Relaxed point defects in Ca6Sn2O (Fm-3m)

Each is one defect in a periodic cell, named by the atoms that it adds and removes. Nearby atoms may have rearranged, and its site needn't be the most stable one. Unless it was free, the lattice is the bulk crystal's, which may come from another functional.

One interstitial Na atom (Ca36NaO6Sn12, charge +1), relaxed in r2SCAN:
55
Lattice="9.8309 -4.9154 4.9154 9.8309 4.9154 -4.9154 4.9154 9.8309 4.9154" pbc="T T T"
Ca 9.877 4.87 -2.521
Sn 7.359 2.454 -2.441
Sn 12.29 7.398 -2.442
Sn 12.282 2.454 -2.154
Ca 7.345 4.914 -0.074
Ca 9.82 7.423 -0.079
O 9.835 0 0.008
O 19.635 0.026 -0.005
Ca 7.466 0.07 -0.016
Ca 17.205 0.118 0.004
Ca 2.364 0.416 -0.015
Ca 5.011 2.539 0.033
O 4.934 4.905 -0.006
O 14.73 4.926 -0.001
Ca 17.129 4.976 -0.035
Ca 14.653 7.291 -0.038
Ca 12.196 9.758 0.01
Ca 14.347 12.383 -0.01
Ca 9.843 2.408 0.074
Ca 14.739 2.527 0.067
Ca 12.318 4.916 0.07
Sn 7.386 7.376 2.154
Sn 12.28 -2.433 2.433
Ca 9.851 -0.029 2.408
Sn 7.374 2.429 2.435
Sn 17.193 2.474 2.432
Ca 14.77 4.941 2.399
Ca 4.989 4.99 2.409
Sn 12.303 7.376 2.438
Ca 9.773 9.773 2.405
Ca 19.643 9.837 2.403
Sn 7.397 -2.461 2.463
Ca 4.843 -0.075 2.499
Ca 14.725 -0.027 2.51
Sn 12.302 2.439 2.479
Ca 19.643 4.943 2.502
Ca 9.788 4.958 2.515
Sn 17.217 7.347 2.478
Ca 14.808 9.89 2.503
Ca 14.756 2.389 4.845
Ca 9.703 -2.455 4.928
Ca 12.365 -0.062 4.945
Ca 9.962 2.455 4.897
Ca 7.47 4.493 4.922
Ca 12.288 4.8 4.906
O 9.86 4.887 4.914
Ca 17.244 4.945 4.889
O 19.659 4.917 4.902
Ca 10.223 7.28 4.917
Ca 19.703 7.312 4.926
Na 7.366 7.367 4.916
Ca 14.708 7.436 4.899
Ca 17.165 9.8 4.938
Sn 12.264 2.46 7.362
Ca 14.767 4.909 7.422
